Relaxed surfaces of SiMg2O4 (Fd-3m)

Miller indices refer to the conventional cell with roughly a = 8.1 Å. A slab's termination, or an adsorbate's site, needn't be the most stable one. Unless it was free, the lattice is the bulk crystal's, which may come from another functional.

A (100) slab (12 Mg, 24 O and 6 Si atoms), relaxed in r2SCAN:
42
Lattice="5.7003 0 0 0 5.7003 0 0 0 26.4121" pbc="T T F"
O 3.058 0.048 7.033
O 5.492 0.048 7.033
Mg 1.425 0.077 7.658
Si 4.275 0.06 8.014
O 4.275 1.478 9.041
Mg 0.032 2.921 9.148
Mg 2.818 2.921 9.148
O 4.275 4.354 9.054
O 1.425 1.387 9.24
O 1.425 4.456 9.243
Si 1.425 0.07 10.268
Mg 4.275 1.503 11.149
O 0.047 0.071 11.171
O 2.803 0.071 11.171
O 0.077 2.919 11.224
O 2.774 2.919 11.224
Mg 4.275 4.337 11.151
Si 1.425 2.92 12.203
Mg 0 0.07 13.206
Mg 2.85 0.07 13.206
O 1.425 1.565 13.164
O 4.275 1.565 13.249
O 1.425 4.276 13.162
O 4.275 4.276 13.25
Si 4.275 2.92 14.21
O 2.897 0.071 15.241
O 5.653 0.071 15.241
O 2.927 2.919 15.188
O 5.624 2.919 15.188
Mg 1.425 1.503 15.263
Mg 1.425 4.337 15.261
Si 4.275 0.07 16.144
O 4.275 1.387 17.172
O 4.275 4.456 17.169
Mg 2.882 2.921 17.264
Mg 5.668 2.921 17.264
O 1.425 1.478 17.371
O 1.425 4.354 17.358
Si 1.425 0.06 18.398
Mg 4.275 0.077 18.754
O 0.208 0.048 19.379
O 2.642 0.048 19.379

A (100) slab (12 Mg, 24 O and 6 Si atoms), relaxed in r2SCAN:
42
Lattice="5.7003 0 0 0 5.7003 0 0 0 26.5061" pbc="T T F"
O 5.263 0.307 6.89
Mg 1.332 0.995 6.928
O 1.689 2.737 7.334
Si 5.026 0.284 8.461
Mg 3.086 3.216 8.529
O 0.908 0.798 9.046
O 4.247 1.612 9.042
Mg 0.395 2.916 9.011
O 4.583 4.496 9.001
O 1.712 4.232 9.458
Si 1.44 5.524 10.34
O 2.831 0.079 11.162
Mg 4.283 1.502 11.2
O 0.147 2.811 11.212
Mg 4.291 4.218 11.216
O 0.055 5.645 11.239
O 2.837 2.844 11.347
Si 1.47 2.831 12.243
Mg 2.863 0.006 13.234
O 1.445 1.478 13.212
O 1.444 4.206 13.196
Mg 0.013 0.006 13.272
O 4.295 1.478 13.294
O 4.294 4.206 13.31
Si 4.32 2.831 14.263
O 5.687 2.844 15.159
O 5.681 0.079 15.344
Mg 1.433 1.502 15.306
O 2.997 2.811 15.294
Mg 1.441 4.218 15.29
O 2.905 5.645 15.267
Si 4.29 5.524 16.166
O 4.562 4.232 17.048
O 3.758 0.798 17.461
O 1.397 1.612 17.465
Mg 3.245 2.916 17.495
O 1.733 4.496 17.505
Si 2.176 0.284 18.045
Mg 0.236 3.216 17.977
O 4.539 2.737 19.173
O 2.413 0.307 19.617
Mg 4.182 0.995 19.578

A (211) slab (28 Mg, 56 O and 14 Si atoms), relaxed in r2SCAN:
98
Lattice="5.7003 0 0 0 13.9627 0 0 0 25.9154" pbc="T T F"
O 1.891 8.692 6.414
Mg 2.68 10.381 6.746
O 2.253 6.195 7.249
O 1.57 11.71 7.427
O 0.647 4.063 7.637
Si 1.703 7.764 7.669
Mg 4.222 6.615 7.958
O 4.158 10.713 7.971
Mg 4.976 2.744 8.051
Si 1.823 4.919 8.241
O 3.382 4.172 8.312
O 0.192 7.649 8.332
Mg 0.048 11.764 8.52
O 0.104 1.149 8.747
O 3.44 1.39 8.68
O 2.945 8.03 8.754
Mg 2.815 11.964 8.855
Mg 4.215 9.435 9.441
Mg 1.785 1.103 9.46
Si 4.531 0.614 9.61
O 4.416 12.944 9.565
O 1.541 5.688 9.69
O 4.282 5.875 9.804
Si 3.974 4.27 9.941
O 1.54 13.054 9.873
O 5.368 3.54 10.288
O 0.127 10.429 10.322
Mg 0.06 7.019 10.415
O 2.782 10.494 10.456
Mg 2.913 7.066 10.581
O 2.742 3.529 10.658
O 4.368 1.104 11.196
O 1.436 8.236 11.226
Si 1.432 9.917 11.206
Mg 4.389 11.62 11.223
O 4.344 8.243 11.312
O 1.501 1.058 11.431
Mg 1.312 4.614 11.38
Si 1.502 13.35 11.457
Mg 0.019 2.323 12.042
O 0.117 12.784 12.146
O 2.903 12.799 12.134
Mg 2.866 2.351 12.192
O 2.944 5.795 12.245
O 5.633 5.804 12.196
O 1.39 10.436 12.791
Si 4.302 8.738 12.89
O 4.327 10.395 12.926
Mg 4.356 0 12.958
O 4.327 3.568 12.989
Si 4.302 5.224 13.025
Mg 1.415 6.981 12.958
O 1.39 3.527 13.125
O 2.944 8.168 13.67
O 5.633 8.159 13.72
Mg 2.866 11.612 13.724
O 0.117 1.179 13.769
O 2.903 1.164 13.781
Mg 0.019 11.64 13.873
Si 1.502 0.613 14.458
Mg 1.312 9.348 14.536
O 1.501 12.905 14.484
O 4.344 5.72 14.603
Mg 4.389 2.342 14.692
Si 1.432 4.046 14.709
O 1.436 5.727 14.689
O 4.368 12.859 14.72
Mg 2.913 6.896 15.335
O 2.742 10.433 15.258
O 2.782 3.468 15.46
Mg 0.06 6.943 15.5
O 0.127 3.533 15.593
O 5.368 10.423 15.628
O 1.54 0.909 16.042
Si 3.974 9.693 15.974
O 4.282 8.088 16.111
O 1.541 8.275 16.226
Si 4.531 13.349 16.306
O 4.416 1.018 16.35
Mg 4.215 4.527 16.474
Mg 1.785 12.86 16.456
Mg 2.815 1.999 17.061
O 2.945 5.933 17.161
O 3.44 12.573 17.235
O 0.104 12.814 17.168
Mg 0.048 2.199 17.396
O 0.192 6.314 17.584
O 3.382 9.791 17.603
Si 1.823 9.043 17.675
O 4.158 3.25 17.944
Mg 4.976 11.219 17.865
Mg 4.222 7.348 17.957
Si 1.703 6.199 18.247
O 0.647 9.9 18.278
O 1.57 2.252 18.489
O 2.253 7.767 18.667
Mg 2.68 3.581 19.169
O 1.891 5.27 19.501

A (310) slab (32 Mg, 64 O and 16 Si atoms), relaxed in r2SCAN:
112
Lattice="8.0614 0 0 0 12.7462 0 0 0 24.5169" pbc="T T F"
O 2.047 6.115 6.555
O 2.461 11.374 6.859
Mg 2.439 7.821 7.265
Mg 1.611 0.238 7.446
Mg 3.621 5.351 7.378
O 0.012 1.179 7.782
O 2.076 4.105 7.768
O 4.234 7.168 7.777
Si 1.202 5.54 7.934
O 0.46 7.099 8.034
O 2.823 1.421 8.329
Si 2.709 10.794 8.306
O 6.015 2.651 8.383
O 6.047 8.921 8.449
O 2.065 9.288 8.427
Mg 7.984 8.912 8.523
Mg 1.284 2.629 8.719
Mg 4.124 2.679 8.723
Si 6.959 1.429 8.935
O 8.058 4.764 8.893
Si 5.111 7.735 9.043
Mg 6.058 10.838 9.041
O 4.132 10.967 9.044
O 4.192 4.588 9.123
Mg 6.138 4.482 9.177
O 7.964 10.733 9.166
O 1.943 11.976 9.345
O 6.08 0.135 9.463
O 2.182 6.188 9.524
O 6.017 6.492 9.667
Mg 3.667 0.299 9.817
Mg 7.953 6.561 9.859
O 7.974 2.048 10.149
Si 3.16 5.082 10.333
Mg 2.097 8.217 10.294
O 4.103 8.294 10.255
Si 0.876 11.208 10.365
O 4.336 2.015 10.525
O 8.052 8.383 10.504
O 2.147 3.871 10.77
Mg 0.111 3.885 10.99
O 1.941 10.127 11.04
Mg 4.055 10.206 11.011
O 6.139 3.885 11.123
O 6.09 10.195 11.052
O 0.064 12.077 11.49
Mg 6.012 12.231 11.518
O 4.066 5.701 11.565
O 0.178 5.766 11.639
O 3.944 12.134 11.609
Si 5.232 2.61 11.692
Si 7.028 8.972 11.667
Mg 6.199 5.83 11.853
Mg 0.13 1.274 12.12
O 2.134 7.538 12.218
O 2.089 1.153 12.259
O 6.165 1.384 12.299
O 6.12 7.769 12.258
Mg 4.16 7.648 12.397
Mg 2.168 3.092 12.664
Si 1.201 6.312 12.825
Si 2.997 12.697 12.85
O 4.208 3.156 12.878
O 7.974 9.535 12.908
O 0.035 3.222 12.952
Mg 1.982 9.438 12.999
O 4.095 9.592 13.027
O 2.109 5.037 13.394
Mg 4.142 5.038 13.527
Mg 0.024 11.463 13.506
O 2.059 11.473 13.465
O 5.971 11.541 13.477
O 6.178 5.051 13.747
O 4.021 0.54 14.013
O 0.305 6.908 13.992
Mg 6.128 0.705 14.223
Si 7.191 3.841 14.184
Si 4.906 10.46 14.152
O 0.072 0.628 14.262
O 3.944 6.875 14.368
Mg 3.923 2.361 14.658
Mg 7.698 8.624 14.7
O 1.986 2.43 14.85
O 6.213 2.735 14.993
O 2.049 8.787 15.054
O 5.974 9.692 15.172
Mg 2.107 4.44 15.34
O 0.161 4.334 15.393
O 3.933 10.935 15.351
Si 1.08 1.187 15.474
O 0.101 10.701 15.473
Mg 2.027 10.831 15.476
O 4.027 4.158 15.624
Si 2.928 7.493 15.582
Mg 0.093 6.244 15.794
Mg 5.315 6.294 15.798
Mg 3.953 0.011 15.994
O 2.016 0.002 16.068
O 1.984 6.271 16.134
O 6.095 12.38 16.09
O 6.854 7.502 16.188
Si 6.739 10.874 16.211
O 4.49 1.824 16.483
Si 5.233 3.383 16.582
O 0.204 1.754 16.74
O 6.106 4.818 16.749
O 4.042 7.743 16.735
Mg 7.652 3.572 17.139
Mg 5.642 8.685 17.071
Mg 6.47 1.101 17.252
O 6.491 10.294 17.658
O 6.078 2.807 17.962

A (110) slab (16 Mg, 32 O and 8 Si atoms), relaxed in r2SCAN:
56
Lattice="5.7003 0 0 0 8.0614 0 0 0 25.8535" pbc="T T F"
O 3.664 4.77 7.239
Mg 2.002 5.59 7.151
O 0.601 4.293 7.675
O 1.817 7.222 8.02
Si 4.773 4.917 8.359
O 2.667 2.371 8.577
Mg 0.106 0.154 8.713
O 0.073 2.079 8.669
Si 1.276 3.168 8.749
O 5.212 6.408 8.683
Mg 2.76 0.477 8.896
O 4.428 4.225 9.845
Mg 1.309 6.372 9.944
Mg 4.301 2.275 9.985
O 1.456 4.286 10.004
O 4.251 0.268 10.124
O 1.386 0.341 10.301
Mg 2.899 4.325 11.388
O 2.907 6.361 11.352
Si 4.263 7.329 11.45
O 0.058 2.276 11.532
O 2.783 2.271 11.503
Mg 0.036 4.303 11.488
O 5.625 6.372 11.462
Si 1.413 1.33 11.592
O 4.244 0.22 12.816
O 1.431 0.354 12.932
Mg 4.253 2.312 12.932
O 4.274 4.385 12.873
Mg 1.452 6.342 12.873
O 1.461 4.25 12.99
Si 4.292 5.361 14.213
Mg 5.67 0.273 14.317
O 0.081 2.342 14.343
O 2.922 6.302 14.302
O 5.647 6.307 14.273
Mg 2.806 0.294 14.417
Si 1.442 3.298 14.356
O 2.799 2.33 14.453
O 4.32 4.372 15.504
O 1.455 4.299 15.681
O 4.25 0.255 15.801
Mg 1.404 6.306 15.82
Mg 4.397 2.341 15.862
O 1.277 0.194 15.96
Mg 2.945 4.508 16.909
O 0.493 2.377 17.122
Mg 5.599 4.185 17.093
O 5.633 6.11 17.136
Si 4.429 7.199 17.056
O 3.038 6.402 17.229
Si 0.932 0.886 17.447
O 3.888 3.191 17.786
O 5.104 0.263 18.131
O 2.041 0.739 18.567
Mg 3.703 1.559 18.655
